Relaxed structures: Li2PbNAs

In Li2PbNAs, every As atom was replaced by P or Sb. Each began in the structure of Li2PbNAs, and the atoms and the lattice relaxed within its symmetry.

Li2PbNP (P4/mmm), held on the lattice of Li2PbNAs, relaxed in PBE (VASP):
{"group": "P4/mmm", "cell": {"a": 4.166, "c": 4.733}, "sites": [["Li", "2f", 0, 0.5, 0], ["N", "1c", 0.5, 0.5, 0], ["P", "1b", 0, 0, 0.5], ["Pb", "1d", 0.5, 0.5, 0.5]]}
